LaTlOS (Pmm2)

The formula and the starting structure were drawn at random, so another structure may well be more stable.

The geometry is from PBE (GPAW, 800 eV cutoff) under symmetry constraints. Single-point runs followed with the hybrid HSE06 (VASP) and LAK (VASP). Values from the machine-learned potential MACE-MPA-0 follow a separate relaxation.

Computing times, on virtual CPUs of a shared server
Method | k-points | One run
PBE (GPAW) | 8×7×5 | 4.1 min on 2 CPUs
LAK (VASP) | 8×7×5 | not given
HSE06 (VASP) | 4×4×3 | not given
MACE-MPA-0 | n/a | under 1 s on 1 CPU
One run is the wall time to compute the 4-atom cell from scratch, at fixed geometry with those k-points, plus any analysis of its bands, orbitals and charges, which differs between methods.

A machine-learned potential finds that this structure, once disturbed, distorts and gains at least 224 meV per atom. The HSE06 k-mesh misses a band edge, which was reached by a step of 0.14 eV along the PBE bands. Spin-orbit coupling is left out of the properties listed below, though the crystal holds Tl. The formation energy's elemental references include the S8 molecule. In PBE, the valence edge lies off the points of symmetry and was only roughly located, which at times puts the hole mass 10% or more off.

Orthorhombic, Pmm2 (No. 25), with a = 4.008 Å, b = 4.795 Å, c = 6.498 Å
O 1c (1/2, 0, 0.818)
S 1b (0, 1/2, 0.211)
La 1a (0, 0, 0.968)
Tl 1d (1/2, 1/2, 0.533)

La has 2 O at 2.23 and 2 S at 2.87 Å.

At 0 K, local-orbital PBE in the program CP2K finds a vibration that is very soft or unstable.

Property | Method and value
Band gap (eV) | PBE gives 1.27, HSE06 gives 1.94, LAK gives 1.58
Formation energy (eV/atom) | PBE gives −1.714, MACE-MPA-0 gives −1.803
Volume per atom (Å³) | PBE gives 31.22, MACE-MPA-0 gives 31.18
Harmonic-mean electron mass (m_e) | PBE gives 0.533
Harmonic-mean hole mass (m_e) | PBE gives 1.16
Highest TO phonon at Γ (cm⁻¹) | MACE-MPA-0 gives 329

In PBE the gap is indirect; the valence edge is mainly S p and O p.